Relaxed surfaces of TlSrF5 (C2/c)

Miller indices refer to the conventional cell with roughly a = 4.4 Å, b = 15.8 Å, c = 5.8 Å, beta = 93.1°. A slab's termination, or an adsorbate's site, needn't be the most stable one. Unless it was free, the lattice is the bulk crystal's, which may come from another functional.

A (111) slab (40 F, 8 Sr and 8 Tl atoms), relaxed in r2SCAN+rVV10:
56
Lattice="7.1511 0 0 1.368 7.9317 0 0 0 27.6568" pbc="T T F"
F 5.588 1.852 7.439
F 2.435 3.217 7.812
F 1.801 6.483 7.991
F 4.59 7.646 8.041
F 6.237 5.428 8.371
Tl 3.747 1.676 8.482
Sr 7.246 3.159 8.734
Sr 3.781 5.571 9.134
F 0.406 0.783 9.512
F 4.831 3.357 9.534
Tl 7.506 6.843 9.474
F 1.398 4.866 9.977
F 4.976 0.644 10.089
F 2.605 2.088 10.35
F 3.879 7.321 10.907
F 6.14 5.803 11.025
F 7.057 2.816 11.187
F 1.269 7.067 11.54
F 3.55 4.761 11.589
Tl 1.098 0.974 11.656
Sr 4.649 2.495 11.959
Sr 1.092 4.734 12.442
Tl 4.703 6.246 12.75
F 4.638 0.112 12.811
F 2.216 2.541 12.827
F 5.808 4.343 13.203
F 6.896 1.415 13.443
F 3.398 7.896 13.447
F 3.302 5.12 14.214
F 8.169 6.571 14.21
F 4.39 2.192 14.453
F 0.831 3.995 14.83
F 5.56 6.423 14.846
Tl 5.495 0.289 14.907
Sr 1.955 1.801 15.215
Sr 5.549 4.04 15.698
Tl 1.949 5.561 16.001
F 6.648 1.774 16.068
F 3.146 7.4 16.116
F 3.141 3.719 16.469
F 4.058 0.732 16.632
F 7.687 7.146 16.75
F 7.593 4.447 17.307
F 5.222 5.891 17.568
F 1.649 1.67 17.679
F 5.367 3.178 18.122
F 2.641 5.752 18.145
Tl 4.061 7.624 18.183
Sr 6.417 0.964 18.523
Sr 2.952 3.376 18.923
Tl 6.451 4.859 19.175
F 3.961 1.107 19.285
F 6.976 6.821 19.615
F 1.246 0.052 19.665
F 0.612 3.318 19.845
F 4.61 4.683 20.218

A (11-1) slab (40 F, 8 Sr and 8 Tl atoms), relaxed in r2SCAN+rVV10 with the first 22 atoms held:
56
Lattice="6.865 0 0 -1.279 7.9466 0 0 0 28.1171" pbc="T T F"
F 1.27 4.327 11.69
Tl 3.635 0.598 11.781
F 0.211 7.855 12.027
Sr 0.202 2.081 12.113
Sr 3.635 4.353 12.621
F 2.347 6.526 12.707
F 2.567 2.107 13.044
Tl 0.202 5.836 12.952
F 6 3.933 13.452
F 4.922 6.356 13.468
F 4.914 1.012 13.65
F 1.481 4.666 14.467
F 0.194 7.268 14.649
F 0.395 1.745 14.665
F 3.828 3.571 15.073
Tl 4.914 7.788 15.165
F 2.769 7.098 15.41
Sr 2.76 1.325 15.496
Sr 6.193 3.596 16.004
F 4.905 5.77 16.091
Tl 2.76 5.08 16.336
F 5.125 1.351 16.428
F 3.048 0.985 7.711
F 1.985 3.378 7.943
F 3.051 6.049 7.908
F 5.977 0.943 8.023
F 5.592 4.869 8.348
Tl 1.15 1.425 8.442
Sr 4.377 2.807 8.821
F -0.323 7.256 9.02
Sr 1.05 5.174 9.284
Tl 4.458 6.535 9.363
F -0.048 2.807 9.695
F 2.273 7.201 10.093
F 3.424 4.678 10.176
F 2.378 1.824 10.311
F 5.801 0.177 10.902
F 5.834 5.532 11.044
F 4.703 2.503 11.329
F 1.693 3.175 16.788
F 0.561 0.146 17.073
F 0.594 5.501 17.215
F 4.017 3.853 17.806
F 2.971 0.999 17.941
F 2.843 6.423 18.024
F -0.422 2.871 18.422
Sr 5.345 0.504 18.833
Tl 0.658 7.089 18.754
F 5.439 6.368 19.097
Sr 2.018 2.87 19.296
Tl 5.245 4.253 19.675
F 0.803 0.809 19.77
F 0.418 4.734 20.094
F 4.41 2.299 20.174
F 2.065 7.575 20.209
F 3.347 4.692 20.406

A (110) slab (30 F, 6 Sr and 6 Tl atoms), relaxed in r2SCAN+rVV10:
42
Lattice="5.529 0 0 0.0907 8.0483 0 0 0 26.7711" pbc="T T F"
F 1.693 2.591 7.804
F 2.585 7.988 7.944
Sr 4.048 3.227 8.124
F 5.031 0.851 8.185
F 5.405 5.261 8.291
F 2.788 5.296 8.607
Tl 4.204 6.943 8.953
Tl 1.403 1.196 9.461
F 5.466 2.828 10.034
F 0.685 7.268 9.952
F 2.748 2.93 10.152
F 3.35 0.381 10.374
Sr 1.296 4.906 10.566
F 4.282 5.593 10.825
F 1.235 1.325 11.785
Sr 4.063 2.05 12.071
F 2.17 6.648 12.184
F 5.446 4.057 12.576
F 4.88 7.727 12.554
F 2.649 4.092 12.663
Tl 4.053 5.744 13.108
Tl 1.204 0.002 13.663
F 2.608 1.654 14.108
F 5.34 1.689 14.195
F 0.468 6.068 14.217
F 3.178 7.146 14.587
Sr 1.194 3.696 14.7
F 4.022 4.421 14.986
F 0.975 0.153 15.946
Sr 3.961 0.84 16.205
F 1.907 5.365 16.397
F 2.509 2.816 16.62
F 5.32 2.918 16.737
F 4.663 6.526 16.819
Tl 3.854 4.55 17.31
Tl 1.144 6.851 17.819
F 2.469 0.45 18.164
F 5.381 0.485 18.48
Sr 1.209 2.519 18.647
F 0.226 4.895 18.586
F 2.763 5.807 18.827
F 3.564 3.155 18.967

A (041) slab (40 F, 8 Sr and 8 Tl atoms), relaxed in r2SCAN+rVV10:
56
Lattice="4.3085 0 0 1.6889 13.4983 0 0 0 27.8171" pbc="T T F"
F 3.997 8.017 7.64
F 3.57 11.122 8.028
F 1.962 13.463 8.346
F 2.345 1.582 8.37
F 4.485 4.921 8.389
Tl 4.17 12.988 8.935
Sr 2.314 6.206 8.965
Tl 4.293 9.351 9.217
Sr 4.494 2.655 9.302
F 2.129 8.775 9.564
F 2.337 3.857 9.905
F 5.329 11.215 9.877
F 4.359 7.192 10.061
F 3.437 0.704 10.629
F 3.134 12.55 10.853
F 1.263 2.042 11.511
F 4.376 4.442 11.5
F 2.133 6.143 11.498
F 4.103 9.517 11.453
Tl 2.222 4.004 12.141
Sr 1.957 10.778 12.169
Tl 2.329 0.37 12.503
Sr 4.243 7.148 12.472
F 3.284 2.312 13.136
F 2.056 8.431 13.059
F 4.108 11.717 13.141
F 1.881 13.372 13.155
F 3.169 5.264 13.772
F 1.14 3.647 14.045
F 1.024 6.599 14.682
F 4.117 9.038 14.663
F 1.889 10.692 14.676
F 2.252 0.48 14.758
Sr 4.374 1.763 15.345
Tl 1.979 8.541 15.314
Sr 4.04 11.632 15.648
Tl 2.086 4.907 15.676
F 2.175 2.768 16.319
F 4.241 4.469 16.317
F 3.045 6.87 16.306
F 1.895 12.892 16.364
F 2.863 9.86 16.964
F 5.18 8.207 17.188
F 4.258 1.719 17.756
F 1.972 5.054 17.912
F 4.977 11.194 17.94
F 2.18 0.137 18.253
Sr 4.123 6.256 18.515
Tl 1.705 13.058 18.6
Sr 1.994 2.705 18.853
Tl 1.827 9.422 18.882
F 4.132 3.99 19.428
F 1.963 7.329 19.448
F 4.036 8.946 19.471
F 2.428 11.288 19.789
F 0.312 0.894 20.177

A (010) slab (20 F, 4 Sr and 4 Tl atoms), relaxed in r2SCAN+rVV10:
28
Lattice="4.3085 0 0 -0.2327 5.5241 0 0 0 29.0393" pbc="T T F"
F 4.247 0.087 7.757
F -0.055 2.675 7.757
Sr 2.096 1.381 8.111
F 1.98 4.143 8.616
Tl -0.174 4.143 9.401
F 1.041 0.563 10.123
F 3.151 2.199 10.123
F 0.891 3.334 11.195
F 3.068 4.953 11.195
Tl -0.058 1.381 11.861
F 2.096 1.381 12.669
Sr 1.98 4.143 13.336
F 4.161 2.781 13.593
F -0.201 5.505 13.593
F 2.123 0.019 15.446
F 2.07 2.743 15.446
Sr -0.058 1.381 15.703
F -0.174 4.143 16.37
Tl 1.98 4.143 17.178
F 3.162 0.571 17.844
F 1.031 2.191 17.844
F 3.079 3.325 18.917
F 0.88 4.961 18.917
Tl 2.096 1.381 19.638
F -0.058 1.381 20.423
Sr -0.174 4.143 20.928
F 1.976 2.849 21.283
F 1.983 5.437 21.283

A (110) slab (50 F, 10 Sr and 10 Tl atoms), relaxed in r2SCAN+rVV10 with the first 28 atoms held:
70
Lattice="5.529 0 0 0.0907 8.0483 0 0 0 35.0669" pbc="T T F"
Tl 1.201 -0.001 13.705
F 2.599 1.693 14.14
F 5.332 1.675 14.205
F 0.442 6.065 14.235
F 3.207 7.172 14.542
Sr 1.201 3.706 14.734
F 3.965 4.389 14.923
F 1.11 0.206 15.996
Sr 3.875 0.888 16.185
F 1.96 5.471 16.377
F 5.273 2.92 16.714
F 4.724 6.578 16.684
F 2.477 2.902 16.779
Tl 3.875 4.595 17.214
Tl 1.11 6.896 17.853
F 2.418 0.542 18.287
F 5.151 0.523 18.353
F 0.261 4.914 18.383
F 3.025 6.021 18.69
Sr 1.02 2.555 18.882
F 3.784 3.238 19.071
F 1.02 7.103 20.144
Sr 3.784 7.785 20.333
F 1.778 4.32 20.524
F 4.543 5.427 20.832
F 2.296 1.751 20.927
F 5.091 1.769 20.862
Tl 3.693 3.444 21.362
F 1.69 2.586 7.82
F 2.587 7.988 7.944
Sr 4.053 3.214 8.133
F 5.038 0.844 8.185
F 5.409 5.25 8.289
F 2.792 5.29 8.6
Tl 4.209 6.938 8.938
Tl 1.409 1.186 9.476
F 0.688 7.258 9.948
F 5.469 2.81 10.05
F 2.754 2.922 10.154
F 3.361 0.369 10.373
Sr 1.3 4.898 10.567
F 4.279 5.58 10.81
F 1.273 1.317 11.812
Sr 4.052 2.044 12.083
F 2.152 6.648 12.194
F 4.909 7.723 12.535
F 2.638 4.092 12.644
F 5.448 4.052 12.586
Tl 4.052 5.747 13.073
Tl 0.933 5.745 21.994
F 2.347 7.399 22.423
F 0.076 3.769 22.532
F 5.066 7.44 22.481
F 2.833 4.844 22.873
Sr 0.842 1.399 22.984
F 3.622 2.126 23.255
F 0.706 5.912 24.257
Sr 3.685 6.594 24.5
F 1.534 3.074 24.694
F 2.14 0.522 24.913
F 4.954 0.633 25.017
F 4.297 4.234 25.119
Tl 3.485 2.257 25.591
Tl 0.776 4.554 26.129
F 2.193 6.202 26.467
F 5.105 6.241 26.778
Sr 0.841 0.229 26.934
F 5.386 2.599 26.882
F 2.399 3.504 27.123
F 3.204 0.857 27.247
